Relaxed structures from a DFT study of Re on Si's site in Si (Fd-3m)

They can include metastable forms and reference structures, such as a clean host or a free molecule. Learned potentials proposed many of the starting structures, and made any amorphous part.

A periodic cell (ReSi255, charge +1, net moment 2 μB), relaxed in HSE06:
256
Lattice="-10.8781 10.8781 10.8781 10.8781 -10.8781 10.8781 10.8781 10.8781 -10.8781" pbc="T T T"
Si 9.518 9.519 -9.517
Si 10.877 8.158 -8.159
Si 8.158 10.878 -8.158
Si 9.518 6.799 -6.798
Si 6.799 9.52 -6.799
Si 8.157 8.158 -5.441
Si 5.439 10.878 -5.439
Si 5.443 16.311 -5.435
Si 4.085 4.085 -4.074
Si 9.519 4.08 -4.079
Si 14.958 4.079 -4.079
Si 6.799 6.8 -4.079
Si 12.237 6.798 -4.082
Si 4.079 9.52 -4.079
Si 9.517 9.518 -4.082
Si 6.798 12.239 -4.079
Si 4.079 14.954 -4.078
Si 5.437 2.718 -2.717
Si 16.315 2.72 -2.718
Si 8.157 5.438 -2.72
Si 13.593 5.437 -2.721
Si 5.437 8.158 -2.721
Si 10.874 8.154 -2.726
Si 2.719 10.878 -2.719
Si 8.156 10.874 -2.721
Si 5.439 13.596 -2.718
Si 2.724 16.316 -2.718
Si 4.08 1.361 -1.355
Si 9.518 1.361 -1.36
Si 14.957 1.359 -1.36
Si 1.359 4.081 -1.356
Si 6.799 4.08 -1.359
Si 12.238 4.076 -1.361
Si 4.08 6.799 -1.359
Si 9.517 6.798 -1.36
Si 1.361 9.519 -1.36
Si 6.795 9.518 -1.361
Si 4.078 12.238 -1.36
Si 1.359 14.958 -1.36
Si -0.001 0.001 0.002
Si 5.44 -0.001 0.002
Si 10.877 -0.001 0
Si 16.317 0.001 0
Si 2.718 2.72 0.002
Si 8.157 2.718 0
Si 13.597 2.717 -0.001
Si -0.001 5.441 0.002
Si 5.437 5.437 -0.001
Si 10.874 5.433 -0.004
Si 16.316 5.436 0.001
Si 13.575 8.145 -0.013
Si 2.718 8.158 0
Si 8.152 8.154 -0.004
Si 0.002 10.879 -0.001
Si 5.437 10.877 -0.001
Si 10.864 10.856 -0.014
Si 2.72 13.598 0
Si 8.155 13.597 0.001
Si 0.002 16.319 0
Si 4.079 -1.36 1.361
Si 9.518 -1.359 1.36
Si 14.958 -1.359 1.359
Si 1.359 1.36 1.361
Si 6.799 1.36 1.361
Si 12.237 1.359 1.36
Si 17.677 1.359 1.36
Si -1.36 4.079 1.359
Si 4.079 4.079 1.361
Si 9.517 4.076 1.36
Si 14.958 4.075 1.359
Si 1.36 6.799 1.36
Si 6.795 6.798 1.36
Si 12.237 6.785 1.359
Si -1.355 9.518 1.359
Si 4.078 9.518 1.36
Si 9.504 9.518 1.359
Si 1.36 12.238 1.36
Si 6.794 12.239 1.359
Si -1.357 14.959 1.36
Si 4.078 14.958 1.36
Si 1.36 17.677 1.361
Si 5.439 -2.72 2.721
Si 10.877 -2.717 2.721
Si 16.318 -2.717 2.719
Si 2.719 0 2.72
Si 8.158 0 2.72
Si 13.597 0 2.72
Si -0.001 2.72 2.721
Si 5.439 2.72 2.719
Si 10.877 2.717 2.719
Si 16.318 2.717 2.721
Si -2.718 5.437 2.724
Si 2.719 5.439 2.72
Si 8.156 5.437 2.715
Si 13.597 5.431 2.72
Si 10.864 8.145 2.697
Si 0.002 8.158 2.721
Si 5.437 8.158 2.719
Si -2.712 10.878 2.72
Si 2.719 10.878 2.72
Si 8.15 10.878 2.72
Si 0.002 13.599 2.719
Si 5.437 13.599 2.721
Si 2.719 16.317 2.72
Si 4.079 -4.079 4.078
Si 9.517 -4.076 4.08
Si 14.958 -4.074 4.08
Si 1.359 -1.36 4.079
Si 6.799 -1.359 4.078
Si 12.237 -1.359 4.08
Si -1.36 1.36 4.078
Si 4.079 1.36 4.079
Si 9.518 1.359 4.079
Si 14.957 1.359 4.08
Si -4.078 4.076 4.08
Si 1.36 4.08 4.078
Si 6.798 4.079 4.08
Si 12.237 4.075 4.08
Si -1.357 6.798 4.08
Si 4.078 6.799 4.079
Si 9.513 6.794 4.085
Si 14.958 6.785 4.08
Si -4.065 9.518 4.08
Si 1.36 9.518 4.08
Si 6.794 9.518 4.08
Si 12.207 9.488 4.11
Si -1.355 12.239 4.08
Si 4.078 12.238 4.08
Si 9.504 12.239 4.08
Si -4.074 14.963 4.085
Si 1.36 14.958 4.079
Si 5.437 -5.437 5.44
Si 10.874 -5.432 5.444
Si 16.316 -5.436 5.438
Si 2.718 -2.72 5.437
Si 8.157 -2.717 5.44
Si 13.597 -2.717 5.44
Si -0.001 -0.001 5.437
Si 5.44 0.001 5.437
Si 10.877 0.001 5.44
Si -2.718 2.718 5.44
Si 2.72 2.72 5.437
Si 8.16 2.72 5.437
Si 13.598 2.717 5.44
Si 0.002 5.438 5.44
Si 5.439 5.441 5.437
Si 10.879 5.436 5.438
Si -2.713 8.154 5.444
Si 2.72 8.158 5.44
Si 8.156 8.16 5.438
Si 0.002 10.878 5.44
Si 5.437 10.879 5.44
Si -2.717 13.597 5.438
Si 2.718 13.598 5.44
Si 8.152 13.602 5.444
Si -0.001 16.316 5.437
Si -5.426 10.856 5.453
Si 9.517 -6.798 6.8
Si 6.799 -4.08 6.798
Si 12.238 -4.076 6.8
Si 4.08 -1.36 6.794
Si 9.518 -1.36 6.799
Si 1.359 1.361 6.794
Si 6.8 1.36 6.796
Si 12.238 1.359 6.799
Si -1.361 4.08 6.798
Si 4.079 4.081 6.796
Si 9.517 4.079 6.8
Si -4.079 6.798 6.8
Si 1.359 6.799 6.799
Si 6.798 6.798 6.8
Si 12.232 6.794 6.804
Si -6.798 9.517 6.813
Si -1.357 9.518 6.8
Si 4.078 9.519 6.799
Si 9.513 9.513 6.804
Si -4.074 12.244 6.804
Si 1.36 12.238 6.799
Si 6.795 12.238 6.8
Si 10.874 -8.154 8.165
Si 8.157 -5.438 8.16
Si 13.593 -5.437 8.161
Si 5.438 -2.718 8.156
Si 10.877 -2.717 8.161
Si 2.719 0 8.15
Si 8.16 0.005 8.157
Si 0.001 2.718 8.156
Si 5.443 2.724 8.152
Si 10.88 2.72 8.157
Si -2.719 5.438 8.16
Si 2.724 5.441 8.157
Si 8.159 5.44 8.158
Si -5.435 8.154 8.165
Si 0.002 8.158 8.16
Si 5.439 8.161 8.157
Si 10.879 8.16 8.162
Si -8.159 10.878 8.167
Si -2.718 10.874 8.161
Si 2.719 10.878 8.159
Si 8.156 10.883 8.161
Si -0.001 13.596 8.157
Si 9.517 -9.518 9.522
Si 6.799 -6.799 9.518
Si 4.085 -4.085 9.513
Si 9.519 -4.08 9.518
Si 1.359 -1.361 9.504
Si 6.804 -1.365 9.513
Si -1.365 1.366 9.513
Si 4.08 1.361 9.505
Si 9.521 1.36 9.517
Si -4.08 4.08 9.518
Si 1.354 4.085 9.513
Si 6.799 4.08 9.518
Si -6.799 6.798 9.522
Si -1.361 6.8 9.518
Si 4.079 6.802 9.517
Si 9.517 6.798 9.519
Si -9.519 9.518 9.523
Si -4.078 9.518 9.522
Si 1.36 9.52 9.518
Si 6.798 9.518 9.519
Si 8.157 -8.158 10.88
Si 8.161 -2.718 10.88
Si 5.452 0.023 10.865
Si 2.741 2.733 10.865
Si 8.165 2.724 10.874
Si -5.439 5.437 10.88
Si 0.001 5.442 10.879
Si 5.443 5.446 10.874
Si -8.158 8.158 10.881
Si -2.718 8.158 10.88
Si 2.72 8.161 10.878
Si 8.16 8.161 10.878
Si 6.804 -4.084 12.232
Si 4.11 -1.39 12.207
Si 1.329 1.39 12.208
Si 6.812 1.361 12.237
Si -1.365 4.085 12.232
Si 4.08 4.093 12.237
Si -4.08 6.799 12.237
Si 1.359 6.804 12.237
Si 6.8 6.802 12.238
Si 5.452 -2.733 13.62
Re 2.719 0 13.598
Si -0.014 2.733 13.62
Si 5.452 2.733 13.576
Si -2.722 5.441 13.602
Si 2.719 5.448 13.598
Si 8.16 5.441 13.593
Si 4.109 1.39 14.988
Si -4.083 4.081 14.958
Si 1.358 4.094 14.959
Si 2.742 -2.733 16.331
Si -0.014 0.023 16.331
Si 2.697 2.733 16.331
Si 1.359 1.361 17.691

A periodic cell (ReSi255, net moment 1 μB), relaxed in HSE06:
256
Lattice="-10.8781 10.8781 10.8781 10.8781 -10.8781 10.8781 10.8781 10.8781 -10.8781" pbc="T T T"
Si 9.519 9.519 -9.518
Si 10.879 8.161 -8.159
Si 8.158 10.878 -8.158
Si 9.521 6.802 -6.798
Si 6.798 9.518 -6.8
Si 10.879 5.44 -5.439
Si 8.157 8.158 -5.44
Si 9.52 4.081 -4.078
Si 14.956 4.08 -4.078
Si 6.797 6.797 -4.08
Si 12.237 6.8 -4.079
Si 4.078 9.518 -4.08
Si 9.515 9.518 -4.08
Si 6.795 12.238 -4.082
Si 4.079 14.958 -4.08
Si 10.879 2.72 -2.719
Si 16.315 2.721 -2.718
Si 8.158 5.439 -2.719
Si 13.596 5.44 -2.718
Si 5.437 8.158 -2.721
Si 10.876 8.159 -2.721
Si 2.719 10.878 -2.72
Si 8.152 10.877 -2.723
Si 5.437 13.598 -2.72
Si 2.721 16.318 -2.72
Si 4.079 1.359 -1.36
Si 9.521 1.36 -1.357
Si 14.956 1.36 -1.359
Si 20.393 1.36 -1.358
Si 1.359 4.078 -1.36
Si 6.797 4.079 -1.361
Si 12.237 4.08 -1.359
Si 4.078 6.798 -1.361
Si 9.517 6.8 -1.359
Si 1.36 9.519 -1.36
Si 6.796 9.517 -1.361
Si 12.231 9.523 -1.363
Si 4.078 12.238 -1.36
Si 9.508 12.239 -1.364
Si 1.36 14.959 -1.361
Si -0.001 0.001 0
Si 5.439 -0.001 0
Si 10.879 0 0.002
Si 16.315 0 0.002
Si 2.72 2.719 -0.001
Si 8.157 2.719 -0.001
Si 13.598 2.72 0.001
Si 0.001 5.439 0
Si 5.437 5.438 -0.001
Si 10.876 5.437 0.001
Si 2.719 8.158 0
Si 8.156 8.158 0
Si 13.575 8.153 -0.005
Si 0.001 10.879 -0.001
Si 5.438 10.878 -0.001
Si 10.866 10.875 -0.005
Si 2.72 13.598 0
Si 8.154 13.598 0
Si 0.001 16.319 -0.001
Si 4.078 -1.359 1.359
Si 9.519 -1.36 1.361
Si 14.956 -1.36 1.361
Si 1.36 1.359 1.359
Si 6.798 1.359 1.36
Si 12.238 1.361 1.361
Si 17.676 1.36 1.361
Si -1.357 4.077 1.36
Si 4.078 4.078 1.36
Si 9.515 4.078 1.359
Si 14.958 4.08 1.361
Si 1.36 6.798 1.36
Si 6.796 6.798 1.359
Si 12.231 6.795 1.364
Si -1.358 9.519 1.36
Si 4.078 9.518 1.359
Si 9.513 9.518 1.36
Si 1.36 12.239 1.359
Si 6.796 12.238 1.36
Si -1.358 14.959 1.359
Si 4.078 14.958 1.36
Si 1.36 17.678 1.36
Si 5.437 -2.718 2.72
Si 10.877 -2.72 2.721
Si 16.317 -2.72 2.719
Si 2.719 0 2.72
Si 8.158 0 2.72
Si 13.597 0 2.72
Si 0.001 2.718 2.72
Si 5.437 2.718 2.719
Si 10.877 2.72 2.719
Si 16.317 2.72 2.721
Si -2.714 5.435 2.721
Si 2.719 5.438 2.72
Si 8.152 5.435 2.718
Si 13.597 5.44 2.72
Si 0.001 8.158 2.72
Si 5.437 8.158 2.719
Si 10.866 8.153 2.717
Si -2.717 10.878 2.72
Si 2.719 10.878 2.72
Si 8.155 10.878 2.72
Si 0.001 13.599 2.719
Si 5.437 13.599 2.72
Si -2.714 16.321 2.718
Si 2.719 16.318 2.72
Si 4.078 -4.078 4.08
Si 9.515 -4.078 4.08
Si 14.958 -4.08 4.079
Si 1.36 -1.359 4.08
Si 6.798 -1.359 4.08
Si 12.238 -1.36 4.079
Si -1.359 1.359 4.08
Si 4.078 1.359 4.08
Si 9.519 1.36 4.079
Si 14.956 1.361 4.079
Si -4.077 4.078 4.08
Si 1.36 4.078 4.08
Si 6.795 4.077 4.08
Si 12.237 4.08 4.079
Si -1.358 6.798 4.081
Si 4.078 6.798 4.079
Si 9.508 6.794 4.08
Si -4.074 9.518 4.08
Si 1.36 9.518 4.08
Si 6.796 9.519 4.079
Si 12.234 9.506 4.093
Si -1.358 12.238 4.079
Si 4.078 12.239 4.08
Si 9.513 12.238 4.08
Si -4.069 14.962 4.08
Si 1.36 14.958 4.079
Si 5.437 -5.437 5.44
Si 10.876 -5.437 5.439
Si 2.72 -2.719 5.44
Si 8.157 -2.718 5.44
Si 13.598 -2.72 5.439
Si -0.001 -0.001 5.44
Si 5.439 0.001 5.44
Si 10.879 0 5.437
Si 16.315 0 5.437
Si -2.718 2.719 5.44
Si 2.719 2.719 5.44
Si 8.16 2.72 5.438
Si 13.597 2.72 5.439
Si -5.437 5.437 5.439
Si 0.001 5.438 5.44
Si 5.437 5.439 5.439
Si 10.877 5.442 5.437
Si -2.718 8.158 5.44
Si 2.72 8.158 5.44
Si 8.154 8.158 5.44
Si -5.428 10.875 5.445
Si 0.001 10.878 5.44
Si 5.438 10.879 5.44
Si 10.866 10.881 5.445
Si -2.715 13.598 5.44
Si 2.719 13.598 5.44
Si 8.156 13.598 5.44
Si 9.518 -6.799 6.798
Si 6.797 -4.079 6.801
Si 12.237 -4.079 6.798
Si 4.079 -1.359 6.8
Si 9.521 -1.36 6.796
Si 1.359 1.359 6.8
Si 6.801 1.36 6.798
Si 12.238 1.36 6.798
Si -1.359 4.079 6.801
Si 4.079 4.078 6.799
Si 9.519 4.081 6.798
Si -4.079 6.8 6.798
Si 1.36 6.798 6.8
Si 6.796 6.798 6.8
Si 12.238 6.8 6.798
Si -6.793 9.523 6.803
Si -1.358 9.517 6.8
Si 4.078 9.519 6.8
Si 9.508 9.518 6.804
Si -4.069 12.239 6.804
Si 1.36 12.238 6.8
Si 6.796 12.239 6.8
Si -6.799 14.956 6.798
Si 10.876 -8.159 8.161
Si 8.158 -5.439 8.159
Si 13.596 -5.44 8.158
Si 5.439 -2.717 8.161
Si 10.879 -2.72 8.158
Si 2.719 0 8.159
Si 8.164 0.002 8.155
Si -0.001 2.717 8.161
Si 5.441 2.719 8.157
Si 10.879 2.721 8.157
Si -2.72 5.439 8.159
Si 2.721 5.438 8.16
Si 8.158 5.439 8.159
Si -5.437 8.159 8.161
Si 0.001 8.158 8.16
Si 5.437 8.159 8.159
Si 10.877 8.161 8.156
Si -8.159 10.878 8.158
Si -2.714 10.877 8.163
Si 2.719 10.878 8.16
Si 8.152 10.88 8.163
Si -5.439 13.595 8.156
Si 6.798 -6.797 9.519
Si 4.079 -4.078 9.52
Si 9.52 -4.08 9.517
Si 6.809 -1.36 9.514
Si 4.086 1.356 9.515
Si 9.52 1.361 9.518
Si -4.082 4.081 9.517
Si 1.359 4.078 9.52
Si 6.799 4.079 9.519
Si -6.799 6.8 9.518
Si -1.359 6.797 9.519
Si 4.079 6.799 9.52
Si 9.519 6.8 9.517
Si -9.519 9.519 9.518
Si -4.077 9.518 9.52
Si 1.36 9.518 9.52
Si 6.795 9.518 9.521
Si 8.157 -8.158 10.879
Si 5.439 -5.436 10.881
Si 8.163 -2.72 10.878
Si 5.451 0.003 10.873
Si 2.741 2.725 10.873
Si 8.161 2.72 10.878
Si -5.441 5.44 10.878
Si -0.001 5.437 10.881
Si 5.441 5.441 10.879
Si -8.159 8.159 10.878
Si -2.718 8.158 10.879
Si 2.719 8.158 10.879
Si 8.16 8.16 10.878
Si 6.809 -4.084 12.238
Si 4.082 -1.372 12.225
Si 1.356 1.373 12.225
Si 6.804 1.36 12.238
Si -1.371 4.084 12.238
Si 4.086 4.083 12.243
Si -4.083 6.802 12.238
Si 1.359 6.798 12.239
Si 6.801 6.8 12.238
Si 5.45 -2.725 13.601
Re 2.719 0 13.598
Si -0.012 2.725 13.601
Si 5.45 2.725 13.595
Si -2.726 5.443 13.6
Si 2.719 5.439 13.598
Si 4.086 -4.083 14.953
Si 4.082 1.373 14.971
Si -4.082 4.081 14.959
Si 1.353 4.083 14.953
Si 2.741 -2.725 16.323
Si 2.697 2.725 16.323
Si 5.439 5.437 16.315
Si 1.353 1.356 17.681

A periodic cell (ReSi255, charge -1), relaxed in HSE06:
256
Lattice="-10.8781 10.8781 10.8781 10.8781 -10.8781 10.8781 10.8781 10.8781 -10.8781" pbc="T T T"
Si 9.519 9.519 -9.519
Si 10.88 8.161 -8.159
Si 8.158 10.878 -8.158
Si 9.521 6.802 -6.799
Si 6.798 9.517 -6.8
Si 10.878 5.439 -5.439
Si 8.158 8.159 -5.439
Si 4.074 4.084 -4.075
Si 9.516 4.079 -4.08
Si 6.798 6.797 -4.08
Si 12.236 6.798 -4.078
Si 4.078 9.517 -4.08
Si 9.517 9.517 -4.078
Si 6.795 12.237 -4.082
Si 4.08 14.958 -4.079
Si 10.878 2.72 -2.719
Si 16.317 2.719 -2.719
Si 2.72 5.443 -2.715
Si 8.16 5.44 -2.718
Si 13.598 5.435 -2.724
Si 5.439 8.159 -2.719
Si 10.881 8.162 -2.717
Si 2.719 10.878 -2.719
Si 8.154 10.879 -2.724
Si 5.439 13.598 -2.719
Si 2.718 16.313 -2.715
Si 9.521 1.359 -1.357
Si 14.956 1.361 -1.359
Si 6.798 4.079 -1.361
Si 12.236 4.08 -1.36
Si 4.078 6.802 -1.357
Si 9.519 6.8 -1.358
Si 14.952 6.795 -1.364
Si 1.358 9.519 -1.359
Si 6.799 9.517 -1.36
Si 4.08 12.237 -1.359
Si 9.514 12.233 -1.364
Si 1.36 14.955 -1.357
Si 5.438 0 -0.002
Si 10.88 0 0.003
Si 16.314 0 0.003
Si 2.719 2.719 -0.002
Si 8.158 2.72 0
Si 13.598 2.722 0.001
Si 0 5.439 0
Si 5.439 5.439 0
Si 10.881 5.442 0.003
Si 2.719 8.161 0.003
Si 8.161 8.162 0.003
Si -0.003 10.878 0.001
Si 5.441 10.878 0.001
Si 2.719 13.595 0.003
Si -0.001 16.317 0
Si 4.078 -1.359 1.358
Si 9.519 -1.361 1.361
Si 14.956 -1.361 1.361
Si 1.36 1.359 1.358
Si 6.798 1.359 1.359
Si 12.239 1.361 1.361
Si 17.676 1.361 1.361
Si -1.357 4.076 1.361
Si 4.078 4.079 1.359
Si 9.517 4.08 1.359
Si 14.956 4.084 1.361
Si 1.358 6.8 1.361
Si 6.799 6.798 1.359
Si 12.237 6.804 1.359
Si 4.08 9.52 1.361
Si 9.523 9.518 1.359
Si 1.358 12.237 1.361
Si 6.803 12.237 1.361
Si 4.08 14.957 1.361
Si 1.36 17.678 1.359
Si 5.436 -2.717 2.72
Si 16.316 -2.722 2.72
Si 2.719 0 2.72
Si 8.158 0 2.72
Si 13.597 0 2.72
Si 0.002 2.717 2.72
Si 5.436 2.717 2.72
Si 10.878 2.722 2.72
Si 16.316 2.722 2.719
Si -2.716 5.435 2.719
Si 2.719 5.439 2.72
Si 8.154 5.435 2.72
Si 13.597 5.446 2.72
Si -0.003 8.159 2.719
Si 5.441 8.159 2.72
Si 10.876 8.156 2.722
Si 2.719 10.878 2.72
Si 8.165 10.878 2.72
Si -0.003 13.597 2.72
Si 5.441 13.597 2.719
Si -2.716 16.322 2.72
Si 2.719 16.317 2.72
Si 4.078 -4.078 4.08
Si 9.517 -4.08 4.081
Si 1.36 -1.359 4.081
Si 6.798 -1.359 4.08
Si 12.239 -1.361 4.078
Si -1.359 1.359 4.08
Si 4.078 1.359 4.081
Si 9.519 1.361 4.079
Si 14.956 1.361 4.078
Si -4.079 4.08 4.081
Si 1.36 4.079 4.08
Si 6.795 4.076 4.079
Si 12.239 4.084 4.078
Si -1.361 6.798 4.081
Si 4.08 6.8 4.079
Si 9.514 6.795 4.075
Si 1.358 9.519 4.078
Si 6.803 9.52 4.078
Si -1.364 12.237 4.078
Si 4.08 12.237 4.078
Si -4.075 14.962 4.075
Si 1.358 14.957 4.079
Si 5.439 -5.439 5.439
Si 2.719 -2.719 5.442
Si 8.158 -2.72 5.439
Si 13.598 -2.722 5.439
Si 0 0 5.442
Si 5.438 0 5.442
Si 10.88 0 5.437
Si 16.314 0 5.437
Si -2.72 2.72 5.439
Si 2.719 2.719 5.442
Si 8.158 2.719 5.439
Si 13.597 2.722 5.439
Si -0.001 5.439 5.439
Si 5.439 5.439 5.439
Si 10.878 5.442 5.439
Si -2.722 8.162 5.436
Si 2.719 8.161 5.437
Si 8.161 8.159 5.439
Si 13.595 8.157 5.441
Si -5.437 10.881 5.441
Si -0.003 10.878 5.439
Si 5.441 10.878 5.439
Si 10.876 10.876 5.441
Si -2.723 13.598 5.439
Si 2.719 13.595 5.437
Si -5.439 16.314 5.439
Si 6.798 -4.078 6.801
Si 12.236 -4.08 6.8
Si 4.078 -1.359 6.803
Si 9.521 -1.359 6.796
Si 1.36 1.359 6.803
Si 6.799 1.361 6.8
Si 12.238 1.361 6.798
Si -1.359 4.078 6.801
Si 4.08 4.08 6.8
Si 9.519 4.081 6.798
Si -4.081 6.8 6.798
Si 1.36 6.802 6.796
Si 6.8 6.8 6.798
Si 12.242 6.795 6.803
Si -1.361 9.517 6.8
Si 4.08 9.519 6.798
Si 9.514 9.523 6.803
Si -4.075 12.233 6.803
Si 1.358 12.237 6.798
Si 6.799 12.239 6.8
Si 4.078 14.955 6.796
Si 8.16 -5.44 8.158
Si 5.439 -2.719 8.162
Si 10.878 -2.72 8.159
Si 2.719 0 8.165
Si 8.163 -0.001 8.154
Si 0 2.72 8.162
Si 5.436 2.717 8.161
Si 10.878 2.719 8.159
Si -2.721 5.44 8.158
Si 2.718 5.443 8.155
Si 8.157 5.438 8.16
Si -5.442 8.162 8.156
Si -0.001 8.159 8.159
Si 5.439 8.158 8.159
Si 10.878 8.159 8.156
Si -2.716 10.879 8.163
Si 2.719 10.878 8.159
Si 8.154 10.877 8.163
Si -5.439 13.598 8.156
Si 9.517 -9.517 9.518
Si 6.798 -6.797 9.519
Si 12.236 -6.798 9.518
Si 9.516 -4.078 9.519
Si 1.359 -1.36 9.524
Si 6.803 -1.355 9.514
Si 4.08 1.36 9.524
Si 9.517 1.361 9.518
Si -4.078 4.078 9.519
Si 1.364 4.084 9.514
Si 6.797 4.078 9.52
Si -6.798 6.798 9.518
Si -1.359 6.797 9.519
Si 4.08 6.798 9.518
Si 9.519 6.8 9.517
Si -4.079 9.517 9.518
Si 1.36 9.517 9.519
Si 6.796 9.519 9.522
Si -6.8 12.237 9.514
Si 8.158 -8.159 10.878
Si 5.439 -5.436 10.878
Si 2.722 -2.722 10.876
Si 8.155 -2.719 10.878
Si -0.003 0.003 10.876
Si 5.441 -0.002 10.876
Si -2.717 2.72 10.878
Si 2.717 2.722 10.876
Si 8.156 2.717 10.881
Si -5.44 5.439 10.878
Si 0 5.436 10.878
Si 5.436 5.437 10.881
Si -8.159 8.159 10.876
Si -2.72 8.159 10.878
Si 2.719 8.156 10.879
Si 8.158 8.158 10.878
Si -10.878 10.878 10.876
Si 6.803 -4.083 12.243
Si 4.07 -1.35 12.248
Si 9.514 -1.359 12.239
Si 1.369 1.35 12.248
Si 6.793 1.36 12.238
Si -1.364 4.084 12.243
Si 4.08 4.074 12.237
Si 9.517 4.08 12.237
Si -4.083 6.802 12.239
Si 1.36 6.795 12.239
Si 6.799 6.798 12.237
Si 5.441 -2.722 13.595
Re 2.719 0 13.598
Si 8.152 0 13.598
Si -0.003 2.722 13.595
Si 5.441 2.722 13.6
Si -2.724 5.443 13.597
Si 2.719 5.432 13.598
Si 0 8.156 13.598
Si 1.369 -1.35 14.948
Si 4.069 1.35 14.948
Si 4.08 -4.074 14.958
Si 6.794 -1.36 14.958
Si -1.355 1.36 14.958
Si -4.079 4.08 14.959
Si 1.359 4.074 14.958
Si 4.078 6.795 14.957
Si 5.436 -5.436 16.315
Si -2.717 2.717 16.315
Si 2.722 2.722 16.32
Si 0.003 5.437 16.315
Si 4.08 -1.36 17.672
Si 1.359 1.36 17.672
Si -1.359 4.078 17.676
Si 2.719 0 19.03
Si 0.002 2.717 19.034
Si 1.36 -1.359 20.393
